Relaxed crystal structures

NaTa2N3 (P63/mmc), relaxed in r2SCAN:
{"group": "P6_3/mmc", "cell": {"a": 3.165, "c": 16.251}, "sites": [["Na", "2a", 0, 0, 0], ["N", "4f", "1/3", "2/3", 0.1064], ["Ta", "4f", "2/3", "1/3", 0.1685], ["N", "2b", 0, 0, 0.25]]}

Na3Ta8N12 (P-31m), relaxed in r2SCAN:
{"group": "P-31m", "cell": {"a": 5.26, "c": 10.963}, "sites": [["Na", "1a", 0, 0, 0], ["Na", "2c", "1/3", "2/3", 0], ["N", "6k", 0.3427, 0, 0.1572], ["Ta", "6k", 0.68, 0, 0.2607], ["N", "6k", 0.3454, 0, 0.3881], ["Ta", "2d", "1/3", "2/3", 0.5]]}

Na3Ta8N12 (C2/m), relaxed in r2SCAN:
{"group": "C2/m", "cell": {"a": 5.354, "b": 9.272, "c": 10.756, "beta": 99.55}, "sites": [["Ta", "4g", 0, 0.3333, 0], ["N", "4i", 0.3701, 0, 0.1194], ["N", "8j", 0.3746, 0.335, 0.1194], ["Ta", "4i", 0.754, 0, 0.2347], ["Ta", "8j", 0.7402, 0.3378, 0.2345], ["N", "4i", 0.115, 0, 0.3446], ["N", "8j", 0.1114, 0.3333, 0.3344], ["Na", "2d", 0, 0.5, 0.5], ["Na", "4h", 0, 0.1682, 0.5]]}

Na2Ta5N8 (P2/m), relaxed in r2SCAN:
{"group": "P2/m", "cell": {"a": 5.358, "b": 3.099, "c": 10.78, "beta": 100.69}, "sites": [["Ta", "1a", 0, 0, 0], ["N", "2m", 0.3509, 0, 0.1257], ["N", "2n", 0.8718, 0.5, 0.1152], ["Ta", "2m", 0.7185, 0, 0.219], ["Ta", "2n", 0.2438, 0.5, 0.248], ["N", "2m", 0.1035, 0, 0.3381], ["N", "2n", 0.6079, 0.5, 0.3354], ["Na", "1g", 0.5, 0, 0.5], ["Na", "1f", 0, 0.5, 0.5]]}

Na3Ta7N12 (C2/m), relaxed in r2SCAN:
{"group": "C2/m", "cell": {"a": 5.372, "b": 9.283, "c": 10.723, "beta": 99.88}, "sites": [["Ta", "2a", 0, 0, 0], ["N", "4i", 0.3549, 0, 0.1244], ["N", "8j", 0.3821, 0.3444, 0.124], ["Ta", "4i", 0.7233, 0, 0.2256], ["Ta", "8j", 0.7385, 0.3317, 0.2368], ["N", "4i", 0.1144, 0, 0.3375], ["N", "8j", 0.1109, 0.3335, 0.3369], ["Na", "2d", 0, 0.5, 0.5], ["Na", "4h", 0, 0.1628, 0.5]]}

Na2Ta5N8 (P2/c), relaxed in r2SCAN:
{"group": "P2/c", "cell": {"a": 10.694, "b": 6.198, "c": 5.371, "beta": 99.35}, "sites": [["Ta", "2e", 0, 0.1257, 0.25], ["N", "4g", 0.1195, 0.1219, 0.629], ["N", "4g", 0.122, 0.6355, 0.631], ["Ta", "4g", 0.245, 0.1255, 0.9948], ["Ta", "4g", 0.2191, 0.613, 1.0115], ["N", "4g", 0.337, 0.1227, 0.3601], ["N", "4g", 0.3364, 0.6197, 0.3703], ["Na", "2f", 0.5, 0.8647, 0.25], ["Na", "2f", 0.5, 0.3795, 0.25]]}

K2Ta5N8 (P2/m), relaxed in r2SCAN:
{"group": "P2/m", "cell": {"a": 5.392, "b": 3.115, "c": 11.465, "beta": 100.09}, "sites": [["Ta", "1a", 0, 0, 0], ["N", "2m", 0.3478, 0, 0.1173], ["N", "2n", 0.8694, 0.5, 0.1078], ["Ta", "2m", 0.712, 0, 0.205], ["Ta", "2n", 0.2369, 0.5, 0.2315], ["N", "2m", 0.0957, 0, 0.3156], ["N", "2n", 0.5998, 0.5, 0.3127], ["K", "1g", 0.5, 0, 0.5], ["K", "1f", 0, 0.5, 0.5]]}

Na5Ta12N20 (C2/m), relaxed in r2SCAN:
{"group": "C2/m", "cell": {"a": 5.383, "b": 15.496, "c": 10.817, "beta": 99.42}, "sites": [["Ta", "4g", 0, 0.3973, 0], ["N", "4i", 0.3802, 0, 0.1233], ["N", "8j", 0.3825, 0.1962, 0.1215], ["N", "8j", 0.3501, 0.4019, 0.1257], ["Ta", "4i", 0.7464, 0, 0.2552], ["Ta", "8j", 0.7598, 0.2055, 0.2232], ["Ta", "8j", 0.7494, 0.4003, 0.2385], ["N", "4i", 0.1028, 0, 0.3376], ["N", "8j", 0.1126, 0.1995, 0.3343], ["N", "8j", 0.1035, 0.3981, 0.334], ["Na", "2a", 0, 0, 0], ["Na", "4h", 0, 0.1011, 0.5], ["Na", "4h", 0, 0.305, 0.5]]}

Na5Ta12N20 (C2/m), relaxed in r2SCAN:
{"group": "C2/m", "cell": {"a": 26.89, "b": 3.111, "c": 10.717, "beta": 100.74}, "sites": [["Ta", "4i", 0.4015, 0, -0.0029], ["N", "4i", 0.0747, 0, 0.1185], ["N", "4i", 0.2715, 0, 0.1277], ["N", "4i", 0.4708, 0, 0.1243], ["N", "4i", 0.6688, 0, 0.1292], ["N", "4i", 0.8755, 0, 0.1153], ["Ta", "4i", 0.1497, 0, 0.2546], ["Ta", "4i", 0.3438, 0, 0.2232], ["Ta", "4i", 0.5441, 0, 0.2206], ["Ta", "4i", 0.7443, 0, 0.211], ["Ta", "4i", 0.9493, 0, 0.2465], ["N", "4i", 0.0218, 0, 0.3364], ["N", "4i", 0.2213, 0, 0.3358], ["N", "4i", 0.4211, 0, 0.3372], ["N", "4i", 0.6208, 0, 0.3421], ["N", "4i", 0.8219, 0, 0.3258], ["Na", "2d", 0, 0.5, 0.5], ["Na", "4i", 0.0998, 0, 0.5017], ["Na", "4i", 0.2981, 0, 0.488]]}
